Relaxed point defects in NiZr2Te4 (Cm)

Each is one defect in a periodic cell, named by the atoms that it adds and removes. Nearby atoms may have rearranged, and its site needn't be the most stable one. Unless it was free, the lattice is the bulk crystal's, which may come from another functional.

One Ni vacancy (Ni7Te32Zr16), relaxed in r2SCAN+rVV10:
55
Lattice="3.2396 8.0996 -6.1431 3.2396 -8.0996 -6.1431 -17.9185 0 6.2056" pbc="T T T"
Te 0.914 -4.065 -7.357
Te 0.913 0 -7.356
Te 0.914 4.065 -7.357
Zr -1.836 -4.05 -6.127
Ni -4.104 -2.027 -6.115
Zr -1.836 0 -6.116
Ni 3.219 0 -6.118
Ni -4.104 2.027 -6.115
Zr -1.836 4.05 -6.127
Te -4.438 -4.045 -4.801
Te -4.46 0 -4.824
Te -4.438 4.045 -4.801
Te -0.674 -6.083 -4.358
Te -0.674 6.083 -4.358
Te -8.004 -4.081 -4.296
Te -0.686 -2.025 -4.335
Te -8.026 0 -4.34
Te -0.686 2.025 -4.335
Te -8.004 4.081 -4.296
Zr -3.217 -6.07 -3.111
Zr -10.597 -4.03 -3.107
Zr -3.245 -2 -3.098
Zr -3.245 2 -3.098
Zr -10.597 4.03 -3.107
Zr -3.217 6.07 -3.111
Zr -10.534 0 -3.01
Te -5.885 -6.079 -1.938
Te -13.245 -4.013 -1.923
Te -5.921 -2.037 -1.949
Te -13.248 0 -1.898
Te -5.921 2.037 -1.949
Te -13.245 4.013 -1.923
Te -5.885 6.079 -1.938
Te -9.646 -6.059 -1.208
Te -9.666 -2.037 -1.164
Te -2.368 0 -1.211
Te -9.666 2.037 -1.164
Te -9.646 6.059 -1.208
Zr -12.344 -5.998 0.031
Ni -7.349 -2.026 0.041
Zr -5.097 0 -0.01
Ni -7.349 2.026 0.041
Zr -12.344 5.998 0.031
Ni -14.673 -4.091 0.076
Zr -12.43 -2.009 0.056
Zr -12.43 2.009 0.056
Ni -14.673 4.091 0.076
Te -14.923 -6.189 1.311
Te -7.688 0 1.343
Te -14.923 6.189 1.311
Te -15.047 -2.043 1.364
Te -15.047 2.043 1.364
Te -11.268 0 1.839
Zr -13.846 0 3.069
Te -16.474 0 4.348

One Te vacancy (Ni8Te31Zr16), relaxed in r2SCAN+rVV10:
55
Lattice="3.2396 8.0996 -6.1431 3.2396 -8.0996 -6.1431 -17.9185 0 6.2056" pbc="T T T"
Te 0.892 -4.071 -7.365
Te 0.87 0 -7.357
Te 0.892 4.071 -7.365
Zr -1.86 -4.066 -6.142
Ni -4.101 -2.026 -6.11
Zr -1.889 0 -6.123
Ni 3.192 0 -6.138
Ni -4.101 2.026 -6.11
Zr -1.86 4.066 -6.142
Ni -10.168 0 -5.405
Te -4.46 -4.043 -4.804
Te -4.552 0 -4.832
Te -4.46 4.043 -4.804
Te -0.701 -6.087 -4.368
Te -0.701 6.087 -4.368
Te -7.998 -4.069 -4.297
Te -0.722 -2.022 -4.348
Te -0.722 2.022 -4.348
Te -7.998 4.069 -4.297
Zr -3.242 -6.066 -3.111
Zr -10.6 -4.011 -3.137
Zr -3.273 -2 -3.11
Zr -3.273 2 -3.11
Zr -10.6 4.011 -3.137
Zr -3.242 6.066 -3.111
Zr -10.616 0 -2.917
Te -13.276 -3.992 -1.958
Te -5.963 -2.02 -1.971
Te -5.963 2.02 -1.971
Te -13.276 3.992 -1.958
Te -5.91 -6.071 -1.947
Te -13.271 0 -1.911
Te -5.91 6.071 -1.947
Te -9.668 -6.063 -1.202
Te -9.658 -2.039 -1.182
Te -2.402 0 -1.227
Te -9.658 2.039 -1.182
Te -9.668 6.063 -1.202
Zr -12.337 -5.917 -0.038
Zr -5.123 0 -0.024
Zr -12.337 5.917 -0.038
Ni -14.669 -4.078 0.073
Zr -12.455 -2.008 0.067
Ni -7.349 -2.03 0.052
Zr -12.455 2.008 0.067
Ni -7.349 2.03 0.052
Ni -14.669 4.078 0.073
Te -14.98 -6.167 1.313
Te -7.708 0 1.342
Te -14.98 6.167 1.313
Te -15.065 -2.037 1.351
Te -15.065 2.037 1.351
Te -11.286 0 1.846
Zr -13.867 0 3.061
Te -16.501 0 4.316
